Relaxed structures from a DFT study of interstitial Ta in Si3N4 (P63/m)

They can include metastable forms and reference structures, such as a clean host or a free molecule. Learned potentials proposed many of the starting structures, and made any amorphous part.

A periodic cell (N96Si72Ta, net moment 1 μB), relaxed in DD-r2SCAN (24.8% exact exchange):
169
Lattice="0 -13.1054 0 11.3496 -6.5527 0 -3.7832 6.5527 11.5686" pbc="T T T"
N 8.625 -15.338 0.671
Si 5.353 -14.608 0.687
Si 9.973 -14.27 0.688
N 5.102 -12.907 0.671
N 1.369 -11.144 0.734
N 8.969 -11.071 0.671
Si -0.21 -10.442 0.731
Si 7.37 -10.438 0.687
N 0.007 -8.734 0.721
N 4.797 -8.726 0.724
N 7.559 -8.731 0.72
Si 1.587 -8.061 0.723
Si 9.147 -8.065 0.731
Si 6.186 -7.7 0.723
N 1.392 -6.345 0.724
N 8.965 -6.347 0.733
N 5.157 -4.587 0.724
Si 3.574 -3.897 0.723
N 1.013 -2.167 0.734
N 3.781 -2.193 0.721
Si 2.41 -1.151 0.731
Si 7.798 -15.736 2.134
N 6.217 -14.995 2.146
N 9.877 -13.328 2.146
Si 5.171 -11.992 2.134
Si 9.727 -11.589 2.134
N 6.603 -10.993 2.146
N 10.333 -17.484 2.178
N 2.39 -13.312 2.178
Si 2.208 -11.595 2.173
N 3.799 -10.934 2.167
Si 3.989 -9.223 2.167
N 2.412 -8.518 2.169
N 9.974 -8.52 2.178
N 6.17 -6.756 2.169
Si 1.366 -5.397 2.167
Si 8.936 -5.395 2.173
Si 5.992 -5.038 2.167
N -0.021 -4.376 2.168
N 2.765 -4.384 2.169
N 7.569 -4.348 2.167
Si 0.203 -2.668 2.174
Ta 7.565 -13.105 2.892
N 8.528 -15.218 3.639
N 5.254 -12.883 3.639
N 8.914 -11.216 3.639
N 1.369 -11.14 3.616
Si -0.208 -10.435 3.618
N 7.562 -8.758 3.617
N -0.017 -8.724 3.617
N 4.799 -8.727 3.607
Si 1.573 -8.063 3.611
Si 9.139 -8.067 3.618
Si 6.195 -7.71 3.611
N 1.391 -6.346 3.607
N 8.961 -6.349 3.616
N 5.157 -4.585 3.607
Si 3.579 -3.884 3.611
N 1.016 -2.169 3.616
N 3.802 -2.177 3.617
Si 2.416 -1.156 3.618
Si 5.404 -14.622 3.65
Si 9.96 -14.219 3.65
Si 7.333 -10.475 3.65
Si 5.158 -11.941 5.097
Si 2.195 -11.597 5.062
N 3.774 -10.924 5.064
N 6.506 -10.873 5.114
Si 3.991 -9.216 5.054
N 2.412 -8.514 5.051
N -1.321 -6.751 5.114
N 6.166 -6.759 5.051
Si 1.371 -5.402 5.054
Si 8.945 -5.405 5.062
Si -1.572 -5.05 5.097
Si 5.984 -5.04 5.054
N 0.001 -4.36 5.064
N 2.769 -4.385 5.051
N 7.572 -4.374 5.064
Si 0.207 -2.655 5.062
Si 7.761 -2.667 5.097
N -1.376 -1.966 5.061
N 6.162 -2.035 5.114
N 2.389 -0.208 5.061
N -1.016 2.173 5.061
N 8.581 -15.262 6.527
N 5.19 -12.906 6.527
N 1.364 -11.156 6.507
N 8.926 -11.148 6.527
Si -0.208 -10.449 6.511
Si 7.353 -10.427 6.535
N 0.008 -8.747 6.52
N 4.79 -8.709 6.497
N 7.569 -8.725 6.52
Si 1.586 -8.064 6.499
Si 9.152 -8.061 6.511
Si -1.358 -7.708 6.535
Si 6.189 -7.699 6.499
N 1.411 -6.347 6.497
N 8.978 -6.346 6.507
N 5.146 -4.602 6.498
Si 3.572 -3.896 6.499
N 1.005 -2.157 6.507
N 3.77 -2.187 6.52
Si 5.352 -1.523 6.535
Si 2.404 -1.148 6.511
N 3.783 -10.922 7.948
Si 3.991 -9.214 7.939
N 2.415 -8.515 7.943
N 6.166 -6.756 7.943
Si 1.373 -5.403 7.939
Si 5.983 -5.041 7.939
N -0.002 -4.369 7.948
N 2.767 -4.387 7.943
N 7.566 -4.367 7.948
Si 5.159 -11.956 7.969
N 6.55 -10.936 7.974
N -1.397 -6.758 7.974
Si -1.585 -5.043 7.969
Si 0.207 -2.661 7.953
Si 7.774 -2.659 7.969
N -1.37 -1.961 7.956
N 6.194 -1.964 7.974
N 2.382 -0.205 7.956
Si -2.41 1.151 7.953
Si 2.2 1.51 7.953
N -1.015 2.166 7.956
Si 7.357 -10.444 9.414
N 0 -8.737 9.406
N 4.798 -8.723 9.379
N 7.565 -8.736 9.405
Si 1.584 -8.062 9.384
Si -1.375 -7.702 9.414
Si 6.189 -7.702 9.385
N 1.395 -6.347 9.379
N -2.416 -4.59 9.411
N 5.154 -4.589 9.379
Si 3.574 -3.894 9.385
N 1.013 -2.166 9.397
N 3.782 -2.186 9.405
Si -2.202 -1.51 9.4
Si 5.365 -1.512 9.414
Si 2.408 -1.151 9.4
N -2.384 0.205 9.397
N 5.182 0.203 9.411
N 1.368 1.961 9.397
Si -0.208 2.661 9.4
N -2.768 4.387 9.411
N 3.779 -10.934 10.833
Si 3.995 -9.231 10.818
N 2.422 -8.51 10.827
N 6.158 -6.752 10.827
Si 1.356 -5.397 10.818
Si 5.996 -5.03 10.818
N -0.01 -4.359 10.833
N 2.767 -4.396 10.827
N 7.578 -4.365 10.833
Si 0.207 -2.656 10.842
N -1.366 -1.949 10.846
N 2.37 -0.207 10.846
Si -2.405 1.148 10.842
Si 2.196 1.508 10.842
N -1.007 2.156 10.846
Si 5.159 -11.959 10.854
N 6.558 -10.95 10.856
N -1.413 -6.758 10.856
Si -1.588 -5.042 10.854
Si 7.776 -2.657 10.854
N 6.202 -1.951 10.856

A periodic cell (N96Si72Ta, charge +2, net moment 3 μB), relaxed in r2SCAN:
169
Lattice="0 -13.173 0 11.4081 -6.5865 0 -3.8027 6.5865 11.6245" pbc="T T T"
Ta -0.001 0 0
N 8.64 -15.369 0.72
Si 5.412 -14.691 0.728
Si 10.016 -14.313 0.728
N 5.184 -12.972 0.72
N 1.302 -11.311 0.713
N 8.989 -11.178 0.72
Si 7.386 -10.515 0.728
N 0.002 -8.76 0.72
N 4.81 -8.753 0.73
N 7.584 -8.791 0.72
Si 1.603 -8.092 0.73
Si 6.205 -7.739 0.731
N 1.422 -6.377 0.73
N 9.143 -6.39 0.713
N 5.174 -4.63 0.73
Si 3.598 -3.93 0.73
N 3.82 -2.209 0.72
N 0.961 -2.059 0.714
Si -0.242 -10.437 0.762
Si 9.158 -8.164 0.762
Si 2.49 -1.159 0.762
N 10.375 -17.552 2.198
Si 7.822 -15.855 2.178
N 6.24 -15.146 2.175
N 2.428 -13.383 2.198
N 9.996 -13.369 2.175
Si 5.173 -12.02 2.177
Si 2.214 -11.665 2.208
Si 9.819 -11.644 2.178
N 3.787 -10.974 2.162
N 6.579 -11.005 2.175
Si 4.005 -9.257 2.184
N 2.412 -8.573 2.179
N 10.012 -8.585 2.198
N 6.218 -6.796 2.179
Si 1.388 -5.428 2.184
Si 8.994 -5.423 2.208
Si 6.013 -5.075 2.184
N 0.009 -4.38 2.162
N 2.776 -4.39 2.179
N 7.609 -4.405 2.162
Si 0.198 -2.672 2.208
N 8.627 -15.353 3.625
Si 5.401 -14.692 3.631
Si 10.022 -14.323 3.631
N 5.205 -12.968 3.625
N 1.363 -11.213 3.637
N 8.982 -11.197 3.625
Si 7.392 -10.505 3.631
N -0.002 -8.774 3.633
N 4.814 -8.76 3.63
N 7.598 -8.787 3.632
Si 1.589 -8.101 3.638
Si 6.22 -7.746 3.638
N 1.413 -6.377 3.63
N 9.028 -6.386 3.637
N 5.178 -4.623 3.63
Si 3.597 -3.913 3.638
N 1.015 -2.161 3.637
N 3.81 -2.199 3.633
Si -0.213 -10.485 3.658
Si 9.185 -8.114 3.658
Si 2.434 -1.161 3.658
Si 5.179 -12.018 5.077
Si 2.209 -11.655 5.097
N 3.798 -10.977 5.078
N 6.584 -11.002 5.08
Si 4.008 -9.26 5.086
N 2.423 -8.557 5.087
N -1.412 -6.788 5.081
N 6.198 -6.795 5.087
Si 1.384 -5.428 5.086
Si 8.988 -5.432 5.097
Si -1.591 -5.064 5.077
Si 6.014 -5.071 5.086
N 0.001 -4.388 5.078
N 2.785 -4.407 5.087
N 7.606 -4.394 5.078
Si 0.209 -2.673 5.097
Si 7.817 -2.678 5.077
N -1.377 -1.975 5.097
N 6.234 -1.97 5.081
N 2.398 -0.205 5.097
N -1.022 2.179 5.097
N 8.626 -15.352 6.529
N 5.206 -12.968 6.528
N 1.37 -11.203 6.545
N 8.981 -11.199 6.529
Si -0.213 -10.495 6.548
Si 7.395 -10.501 6.528
N -0.002 -8.779 6.547
N 4.819 -8.766 6.539
N 7.602 -8.785 6.547
Si 1.589 -8.102 6.539
Si 9.195 -8.109 6.548
Si -1.384 -7.741 6.528
Si 6.22 -7.745 6.539
N 1.406 -6.378 6.539
N 9.016 -6.385 6.545
N 5.181 -4.616 6.539
Si 3.596 -3.913 6.539
N 1.02 -2.172 6.545
N 3.806 -2.196 6.547
Si 5.395 -1.519 6.528
Si 2.425 -1.155 6.548
Si 5.17 -12.012 7.967
N 3.794 -10.975 7.993
N 6.589 -11.012 7.988
Si 4.007 -9.26 7.987
N 2.426 -8.55 7.995
N -1.424 -6.787 7.988
N 6.191 -6.797 7.995
Si 1.384 -5.428 7.987
Si -1.581 -5.059 7.967
Si 6.015 -5.072 7.987
N 0.006 -4.386 7.993
N 2.79 -4.413 7.995
N 7.606 -4.399 7.993
Si 0.212 -2.668 7.995
Si 7.817 -2.689 7.967
N -1.378 -1.976 8.001
N 6.241 -1.961 7.988
N 2.399 -0.205 8.001
Si -2.418 1.149 7.995
Si 2.203 1.519 7.995
N -1.023 2.18 8.001
Si 7.406 -10.501 9.417
N 4.828 -8.783 9.446
Si 1.591 -8.098 9.441
Si -1.39 -7.75 9.417
Si 6.216 -7.746 9.441
N 1.386 -6.377 9.446
N -2.408 -4.588 9.428
N 5.191 -4.6 9.446
Si 3.599 -3.916 9.441
Si -2.215 -1.53 9.448
Si 5.39 -1.509 9.417
Si 2.431 -1.153 9.448
N 5.176 0.21 9.428
Si -0.218 2.682 9.448
N -2.771 4.379 9.428
N -0.005 -8.768 9.464
N 7.595 -8.793 9.464
N 1.025 -2.168 9.451
N 3.816 -2.199 9.464
N -2.392 0.195 9.45
N 1.364 1.973 9.45
Si 5.114 -12.014 10.864
N 6.643 -11.114 10.912
N 3.784 -10.964 10.905
Si 4.006 -9.243 10.895
N 2.43 -8.543 10.895
N -1.539 -6.784 10.912
N 6.182 -6.796 10.895
Si 1.399 -5.435 10.895
Si 6.001 -5.082 10.895
Si -1.554 -5.009 10.864
N 0.02 -4.382 10.905
N 2.794 -4.421 10.895
N 7.602 -4.413 10.905
Si 0.218 -2.658 10.898
Si 7.846 -2.736 10.864
N -1.385 -1.996 10.905
N 6.302 -1.862 10.912
N 2.42 -0.201 10.905
Si -2.412 1.139 10.898
Si 2.192 1.518 10.898
N -1.036 2.196 10.905

A periodic cell (N96Si72Ta, charge +1, net moment 2 μB), relaxed in r2SCAN:
169
Lattice="0 -13.173 0 11.4081 -6.5865 0 -3.8027 6.5865 11.6245" pbc="T T T"
N 8.623 -15.352 0.725
Si 5.392 -14.69 0.727
Si 10.024 -14.331 0.727
N 5.209 -12.966 0.726
N 1.377 -11.198 0.713
N 8.981 -11.203 0.725
Si -0.21 -10.501 0.711
Si 7.397 -10.499 0.727
N -0.003 -8.785 0.731
N 4.822 -8.758 0.737
N 7.607 -8.782 0.734
Si 1.589 -8.108 0.737
Si 9.198 -8.105 0.716
Si 6.226 -7.741 0.739
N 1.408 -6.385 0.734
N 9.008 -6.382 0.712
N 5.176 -4.615 0.734
Si 3.591 -3.912 0.74
N 1.02 -2.179 0.708
N 3.801 -2.194 0.736
Si 2.419 -1.155 0.714
N 10.392 -17.597 2.163
Si 7.813 -15.843 2.176
N 6.232 -15.135 2.181
N 2.386 -13.373 2.169
N 9.99 -13.383 2.181
Si 5.186 -12.015 2.175
Si 9.816 -11.659 2.175
Si 2.222 -11.645 2.157
N 3.81 -10.972 2.176
N 6.593 -11.003 2.182
Si 4.013 -9.254 2.186
N 2.426 -8.555 2.19
N 10.044 -8.55 2.172
N 6.197 -6.791 2.189
Si 1.383 -5.437 2.185
Si 8.974 -5.425 2.153
Si 6.009 -5.067 2.185
N -0.003 -4.404 2.169
N 2.786 -4.418 2.189
N 7.599 -4.384 2.176
Si 0.214 -2.695 2.151
N 8.629 -15.36 3.635
Si 5.395 -14.687 3.629
Si 10.023 -14.327 3.633
N 5.196 -12.964 3.633
N 1.399 -11.166 3.609
N 8.994 -11.191 3.634
Si -0.201 -10.499 3.599
Si 7.402 -10.505 3.63
N -0.009 -8.787 3.639
N 4.824 -8.755 3.64
N 7.612 -8.788 3.643
Si 1.586 -8.109 3.639
Si 9.188 -8.096 3.605
Si 6.23 -7.741 3.638
N 1.403 -6.383 3.642
N 8.958 -6.38 3.602
N 5.171 -4.615 3.639
Si 3.586 -3.908 3.638
N 1.063 -2.239 3.583
N 3.805 -2.188 3.642
Si 2.416 -1.169 3.6
Si 8.936 -5.434 5.047
Si 0.244 -2.647 5.049
Si 5.197 -12.018 5.082
Si 2.234 -11.622 5.056
N 3.816 -10.973 5.084
N 6.596 -11.004 5.084
Si 4.013 -9.251 5.087
N 2.417 -8.575 5.093
N -1.403 -6.789 5.086
N 6.215 -6.79 5.094
Si 1.375 -5.427 5.089
Si -1.582 -5.063 5.085
Si 6.001 -5.068 5.087
N 0.004 -4.365 5.091
N 2.776 -4.401 5.095
N 7.592 -4.382 5.089
Si 7.81 -2.662 5.083
N 6.231 -1.961 5.083
N -1.341 -1.873 5.091
N 2.291 -0.214 5.088
N -0.978 2.082 5.067
Ta -0.001 0 5.813
N 8.63 -15.359 6.531
N 5.192 -12.97 6.531
N 1.339 -11.301 6.534
N 8.99 -11.185 6.533
Si 7.393 -10.509 6.539
N -0.006 -8.808 6.534
N 4.811 -8.756 6.542
N 7.59 -8.787 6.541
Si 1.58 -8.11 6.541
Si -1.377 -7.747 6.536
Si 6.209 -7.742 6.543
N 1.401 -6.384 6.539
N 9.116 -6.373 6.537
N 5.175 -4.626 6.542
Si 3.597 -3.924 6.542
N 3.814 -2.204 6.537
Si 5.405 -1.519 6.538
Si -0.245 -10.526 6.576
Si 9.172 -8.138 6.569
N 0.976 -2.083 6.559
Si 2.471 -1.153 6.579
Si 5.176 -12.019 7.988
N 3.795 -10.971 7.983
N 6.583 -11.005 7.985
Si 4.004 -9.255 7.995
N 2.413 -8.569 7.991
N -1.405 -6.79 7.983
N 6.21 -6.796 7.992
Si 1.384 -5.433 7.993
Si -1.588 -5.064 7.987
Si 6.011 -5.073 7.996
N 0.008 -4.386 7.986
N 2.778 -4.4 7.991
N 7.601 -4.399 7.984
Si 0.2 -2.674 8.026
Si 7.82 -2.679 7.987
N -1.401 -2.007 8.016
N 6.235 -1.972 7.986
N 2.449 -0.206 8.023
Si -2.418 1.169 8.025
Si 2.218 1.509 8.021
N -1.065 2.239 8.043
Si 7.393 -10.506 9.439
N 4.813 -8.757 9.443
N 7.597 -8.788 9.449
Si -1.385 -7.736 9.44
Si 6.22 -7.745 9.45
N 1.416 -6.377 9.444
N -2.428 -4.619 9.436
N 5.175 -4.625 9.444
Si 3.593 -3.916 9.449
N 3.808 -2.203 9.449
Si 5.397 -1.52 9.441
N 5.21 0.204 9.436
N -2.788 4.417 9.436
N 0.001 -8.769 9.457
Si 1.591 -8.101 9.45
N 1.015 -2.163 9.462
Si -2.223 -1.528 9.469
Si 2.433 -1.162 9.472
N -2.388 0.199 9.456
N 1.363 1.963 9.453
Si -0.216 2.694 9.474
Si 5.181 -12.019 10.887
N 3.799 -10.977 10.891
N 6.584 -11.002 10.888
Si 4.009 -9.261 10.898
N 2.425 -8.557 10.9
N -1.41 -6.789 10.891
N 6.197 -6.794 10.9
Si 1.382 -5.429 10.898
Si -1.59 -5.065 10.888
Si 6.014 -5.07 10.898
N 0.001 -4.388 10.894
N 2.783 -4.408 10.9
N 7.606 -4.393 10.89
Si 0.208 -2.672 10.914
Si 7.815 -2.675 10.885
N -1.379 -1.975 10.912
N 6.23 -1.972 10.891
N 2.398 -0.205 10.913
Si -2.42 1.155 10.911
Si 2.208 1.518 10.909
N -1.021 2.179 10.917

A periodic cell (N96Si72Ta, net moment 1 μB), relaxed in r2SCAN:
169
Lattice="0 -13.173 0 11.4081 -6.5865 0 -3.8027 6.5865 11.6245" pbc="T T T"
N 8.671 -15.416 0.671
Si 5.38 -14.684 0.688
Si 10.026 -14.344 0.688
N 5.129 -12.975 0.671
N 1.376 -11.202 0.738
N 9.014 -11.128 0.671
Si -0.21 -10.496 0.735
Si 7.408 -10.491 0.688
N 0.008 -8.779 0.724
N 4.823 -8.771 0.728
N 7.597 -8.776 0.723
Si 1.596 -8.102 0.726
Si 9.194 -8.107 0.735
Si 6.218 -7.739 0.726
N 1.399 -6.378 0.728
N 9.011 -6.38 0.738
N 5.183 -4.61 0.728
Si 3.592 -3.918 0.726
N 1.018 -2.178 0.738
N 3.8 -2.205 0.724
Si 2.422 -1.157 0.735
Si 7.839 -15.814 2.142
Si 5.2 -12.056 2.142
Si 9.774 -11.65 2.142
N 10.385 -17.574 2.189
N 6.25 -15.069 2.155
N 2.403 -13.381 2.189
N 9.925 -13.398 2.155
Si 2.22 -11.655 2.185
N 6.64 -11.052 2.155
N 3.82 -10.992 2.177
Si 4.01 -9.272 2.177
N 2.425 -8.562 2.179
N 10.025 -8.565 2.189
N 6.201 -6.79 2.179
Si 1.372 -5.424 2.177
Si 8.982 -5.422 2.185
Si 6.023 -5.064 2.177
N -0.022 -4.399 2.178
N 2.779 -4.407 2.179
N 7.608 -4.368 2.177
Si 0.203 -2.683 2.185
Ta 7.605 -13.173 2.906
N 1.376 -11.197 3.633
Si -0.209 -10.488 3.636
N -0.019 -8.768 3.636
N 4.824 -8.772 3.624
N 7.601 -8.805 3.635
Si 1.581 -8.105 3.628
Si 9.186 -8.11 3.636
Si 6.227 -7.751 3.628
N 1.398 -6.379 3.624
N 9.008 -6.383 3.633
N 5.184 -4.609 3.624
Si 3.598 -3.904 3.628
N 1.022 -2.18 3.633
N 3.823 -2.187 3.635
Si 2.429 -1.163 3.636
N 8.569 -15.294 3.657
Si 5.435 -14.696 3.67
Si 10.009 -14.29 3.671
N 5.285 -12.948 3.657
N 8.959 -11.277 3.657
Si 7.37 -10.532 3.67
Si 5.184 -12.003 5.125
Si 2.205 -11.657 5.086
N 3.793 -10.98 5.089
N 6.539 -10.93 5.141
Si 4.011 -9.263 5.077
N 2.425 -8.558 5.074
N -1.328 -6.785 5.142
N 6.198 -6.793 5.075
Si 1.379 -5.429 5.077
Si 8.991 -5.434 5.086
Si -1.579 -5.075 5.125
Si 6.015 -5.067 5.078
N 0.001 -4.382 5.089
N 2.783 -4.408 5.074
N 7.612 -4.397 5.089
Si 0.209 -2.669 5.086
Si 7.801 -2.682 5.125
N -1.382 -1.977 5.085
N 6.195 -2.045 5.141
N 2.402 -0.208 5.085
N -1.022 2.184 5.085
N 1.37 -11.214 6.539
Si -0.21 -10.503 6.543
N 4.814 -8.753 6.528
Si 1.595 -8.105 6.529
Si 9.199 -8.103 6.543
Si 6.221 -7.739 6.529
N 1.42 -6.38 6.527
N 9.026 -6.379 6.539
N 5.172 -4.626 6.528
Si 3.59 -3.916 6.529
N 1.01 -2.167 6.539
Si 2.416 -1.154 6.543
N 8.626 -15.341 6.561
N 5.217 -12.973 6.561
N 8.971 -11.205 6.561
Si 7.391 -10.481 6.569
N 0.008 -8.791 6.552
N 7.608 -8.77 6.552
Si -1.365 -7.748 6.569
N 3.789 -2.199 6.552
Si 5.38 -1.531 6.569
Si 5.185 -12.018 8.009
N 3.802 -10.978 7.986
N 6.584 -10.993 8.015
Si 4.012 -9.261 7.976
N 2.427 -8.559 7.979
N -1.404 -6.793 8.015
N 6.198 -6.791 7.979
Si 1.38 -5.431 7.976
Si -1.593 -5.069 8.009
Si 6.013 -5.068 7.976
N -0.002 -4.391 7.986
N 2.781 -4.41 7.979
N 7.605 -4.39 7.987
Si 0.208 -2.675 7.991
Si 7.813 -2.673 8.009
N -1.376 -1.971 7.995
N 6.227 -1.974 8.015
N 2.394 -0.205 7.995
Si -2.422 1.157 7.991
Si 2.211 1.518 7.991
N -1.02 2.176 7.995
N 4.823 -8.767 9.422
Si 1.592 -8.104 9.428
Si 6.221 -7.742 9.428
N 1.402 -6.38 9.422
N 5.18 -4.613 9.422
Si 3.593 -3.914 9.428
N 1.018 -2.176 9.442
Si -2.213 -1.518 9.446
Si 2.42 -1.157 9.446
N -2.395 0.205 9.442
N 1.374 1.971 9.442
Si -0.21 2.675 9.446
Si 7.395 -10.499 9.461
N 0 -8.782 9.451
N 7.604 -8.781 9.451
Si -1.382 -7.742 9.461
N -2.429 -4.614 9.458
N 3.802 -2.197 9.451
Si 5.393 -1.519 9.461
N 5.208 0.204 9.458
N -2.783 4.41 9.458
Si 5.186 -12.021 10.908
N 3.798 -10.99 10.885
N 6.592 -11.007 10.91
Si 4.015 -9.279 10.869
N 2.435 -8.554 10.876
N -1.421 -6.793 10.91
N 6.189 -6.786 10.876
Si 1.363 -5.425 10.868
Si -1.596 -5.068 10.908
Si 6.027 -5.056 10.869
N -0.01 -4.382 10.885
N 2.781 -4.419 10.876
N 7.617 -4.388 10.885
Si 0.208 -2.67 10.894
Si 7.816 -2.671 10.908
N -1.372 -1.959 10.898
N 6.235 -1.96 10.909
N 2.381 -0.208 10.898
Si -2.418 1.154 10.894
Si 2.207 1.516 10.894
N -1.012 2.166 10.898
